Relaxed point defects in AlAgO2 (P63/mmc)

Each is one defect in a periodic cell, named by the atoms that it adds and removes. Nearby atoms may have rearranged, and its site needn't be the most stable one. Unless it was free, the lattice is the bulk crystal's, which may come from another functional.

One O vacancy (Ag24Al24O47), relaxed in r2SCAN:
95
Lattice="-8.6396 -4.9881 0 8.6396 -4.9881 0 0 0 12.2603" pbc="T T T"
Al -5.766 -4.984 0.029
Al 0 -4.995 0.029
Al 5.766 -4.984 0.029
O -2.88 -3.325 0.946
O 2.88 -3.325 0.946
O -2.909 -8.295 0.953
O 2.909 -8.295 0.953
O -4.331 -5.813 0.953
O -1.47 -5.804 0.953
O 1.47 -5.804 0.953
O 4.331 -5.813 0.953
O 0 -3.338 0.953
O -1.439 -0.865 0.953
O 1.439 -0.865 0.953
Ag 0 -8.313 2.522
Ag -2.843 -8.311 3.081
Ag 2.843 -8.311 3.081
Ag -1.423 -5.853 3.081
Ag 1.423 -5.853 3.081
Ag -7.22 -5.788 3.081
Ag -4.322 -5.818 3.072
Ag 4.322 -5.818 3.072
Ag 7.22 -5.788 3.081
Ag -2.88 -3.325 3.068
Ag 0 -3.328 3.072
Ag 2.88 -3.325 3.068
O 0 -8.313 5.174
O -7.194 -5.819 5.188
O -4.319 -5.82 5.18
O -1.437 -5.815 5.188
O 1.437 -5.815 5.188
O 4.319 -5.82 5.18
O 7.194 -5.819 5.188
O -5.757 -3.33 5.188
O -2.88 -3.325 5.179
O 0 -3.324 5.18
O 2.88 -3.325 5.179
O 5.757 -3.33 5.188
Al 0 -9.948 6.115
Al -1.415 -7.496 6.115
Al 1.415 -7.496 6.115
Al -5.762 -4.987 6.141
Al -2.876 -4.991 6.131
Al 0 -4.99 6.141
Al 2.876 -4.991 6.131
Al 5.762 -4.987 6.141
Al -4.325 -2.496 6.131
Al -1.439 -2.489 6.131
Al 1.439 -2.489 6.131
Al 4.325 -2.496 6.131
O -2.875 -6.653 7.082
O 2.875 -6.653 7.082
O 0 -6.641 7.107
O -7.192 -4.161 7.107
O -4.314 -4.16 7.09
O -1.44 -4.15 7.09
O 1.44 -4.15 7.09
O 4.314 -4.16 7.09
O 7.192 -4.161 7.107
O -2.886 -1.666 7.09
O 0 -1.657 7.082
O 2.886 -1.666 7.09
Ag -1.431 -9.14 9.236
Ag 1.431 -9.14 9.236
Ag -2.881 -6.65 9.175
Ag 0 -6.661 9.236
Ag 2.881 -6.65 9.175
Ag -5.762 -6.648 9.191
Ag 5.762 -6.648 9.191
Ag -4.324 -4.156 9.191
Ag -1.438 -4.161 9.191
Ag 1.438 -4.161 9.191
Ag 4.324 -4.156 9.191
Ag 0 -1.664 9.175
O -5.775 -6.64 11.3
O -2.905 -6.636 11.289
O 2.905 -6.636 11.289
O 5.775 -6.64 11.3
O -1.438 -4.175 11.3
O 1.438 -4.175 11.3
O -4.337 -4.149 11.3
O 4.337 -4.149 11.3
O 0 -1.692 11.289
O -1.376 -9.108 11.414
O 1.376 -9.108 11.414
O 0 -6.725 11.414
Al -1.525 -7.433 12.253
Al 1.525 -7.433 12.253
Al -2.9 -4.973 12.256
Al 2.9 -4.973 12.256
Al -4.297 -2.484 12.256
Al -1.443 -2.519 12.256
Al 1.443 -2.519 12.256
Al 4.297 -2.484 12.256
Al 0 -0.098 12.253
